Relaxed structures: R-3c GaBO3(10-14) on I4/mmm Sr4P2O(001)

2 cells of GaBO3(10-14) on 3 of Sr4P2O(001), with [1-210] along [010]; the film is strained by +4.9% and +1.6% in the plane and −2.0% along its normal. The learned potential PET-MAD placed the film on the substrate, for up to three pairs of terminations. DFT then relaxed up to 6 Å on each side of the interface, with the rest of the substrate held and the rest of the film rigid, and the same atoms of each slab alone.

The strained slab of R-3c GaBO3(10-14) alone (28 B, 28 Ga and 84 O atoms), relaxed in r2SCAN+rVV10:
140
Lattice="4.796 0 0 0 14.3879 0 0 0 30.24" pbc="T T F"
O 3.026 1.104 6.618
O 4.71 4.701 6.62
O 3.029 8.295 6.624
O 4.712 11.894 6.621
O 0.416 2.027 7.218
O 2.525 5.623 7.221
O 0.416 9.22 7.226
O 2.527 12.819 7.224
B 3.791 2.011 7.263
B 3.946 5.607 7.266
B 3.79 9.204 7.27
B 3.948 12.801 7.267
Ga 1.566 0.278 7.467
Ga 1.375 3.875 7.471
Ga 1.567 7.471 7.473
Ga 1.377 11.068 7.469
O 3.121 2.973 8.088
O 4.617 6.57 8.089
O 3.12 10.166 8.093
O 4.618 13.764 8.091
O 2.175 0.542 9.25
O 0.767 4.138 9.254
O 2.179 7.734 9.255
O 0.765 11.331 9.251
O 0.059 1.466 9.927
Ga 3.845 3.255 9.928
O 2.885 5.064 9.929
Ga 3.896 6.852 9.928
O 0.059 8.662 9.933
Ga 3.845 10.448 9.93
O 2.884 12.256 9.929
Ga 3.893 14.046 9.928
B 1.446 1.458 9.988
B 1.498 5.054 9.989
B 1.447 8.648 9.991
B 1.497 12.245 9.988
O 2.161 2.364 10.748
O 0.783 5.959 10.748
O 0.78 13.149 10.748
O 2.163 9.553 10.751
O 4.553 3.561 11.748
O 3.186 7.154 11.747
O 4.553 10.755 11.748
O 3.186 14.348 11.747
B 3.9 0.847 12.537
O 0.497 0.852 12.541
Ga 1.469 2.649 12.537
O 2.443 4.445 12.543
B 3.835 4.446 12.539
Ga 1.469 6.244 12.536
O 0.497 8.046 12.541
B 3.9 8.041 12.537
Ga 1.469 9.843 12.537
O 2.443 11.639 12.543
B 3.835 11.64 12.539
Ga 1.469 13.438 12.536
O 3.181 1.733 13.324
O 4.552 5.334 13.326
O 3.181 8.927 13.324
O 4.552 12.528 13.326
O 0.788 2.962 14.331
O 2.155 6.562 14.332
O 0.788 10.156 14.331
O 2.155 13.756 14.332
O 0.045 0.253 15.127
B 1.437 0.254 15.123
Ga 3.867 2.051 15.12
B 1.502 3.848 15.121
O 2.895 3.853 15.125
Ga 3.867 5.65 15.121
O 0.045 7.447 15.127
B 1.437 7.447 15.123
Ga 3.867 9.245 15.12
B 1.502 11.042 15.121
O 2.895 11.047 15.125
Ga 3.867 12.844 15.121
O 2.154 1.142 15.91
O 0.783 4.734 15.908
O 2.154 8.336 15.91
O 0.783 11.928 15.908
O 4.553 2.37 16.916
O 3.186 5.963 16.915
O 4.553 9.564 16.916
O 3.186 13.158 16.915
Ga 1.469 1.458 17.705
O 2.443 3.254 17.711
B 3.835 3.255 17.707
Ga 1.469 5.053 17.704
B 3.9 6.85 17.705
O 0.497 6.855 17.709
Ga 1.469 8.652 17.705
O 2.443 10.448 17.711
B 3.835 10.449 17.707
Ga 1.469 12.247 17.704
O 0.497 14.049 17.709
B 3.9 14.044 17.705
O 3.181 0.542 18.492
O 4.552 4.143 18.494
O 3.181 7.736 18.492
O 4.552 11.337 18.494
O 0.779 1.742 19.496
O 2.157 5.338 19.496
O 0.779 8.936 19.496
O 2.157 12.532 19.496
Ga 3.891 0.847 20.313
B 1.492 2.644 20.259
O 2.88 2.634 20.32
Ga 3.839 4.446 20.316
O 0.056 6.231 20.319
B 1.443 6.241 20.258
Ga 3.891 8.041 20.313
B 1.492 9.838 20.259
O 2.88 9.828 20.32
Ga 3.839 11.64 20.316
O 0.056 13.425 20.319
B 1.443 13.435 20.258
O 0.76 3.559 20.996
O 2.176 7.156 20.993
O 0.76 10.753 20.996
O 2.176 14.35 20.993
O 4.616 1.13 22.159
O 3.117 4.726 22.159
O 4.616 8.324 22.159
O 3.117 11.92 22.159
Ga 1.569 0.243 22.776
Ga 1.367 3.839 22.777
Ga 1.569 7.437 22.776
Ga 1.367 11.034 22.777
O 2.528 2.078 23.03
B 3.948 2.094 22.982
O 0.408 5.676 23.03
B 3.784 5.691 22.982
O 2.528 9.272 23.03
B 3.948 9.288 22.982
O 0.408 12.87 23.03
B 3.784 12.885 22.982
O 4.715 2.994 23.637
O 3.015 6.59 23.636
O 4.715 10.188 23.637
O 3.015 13.784 23.636
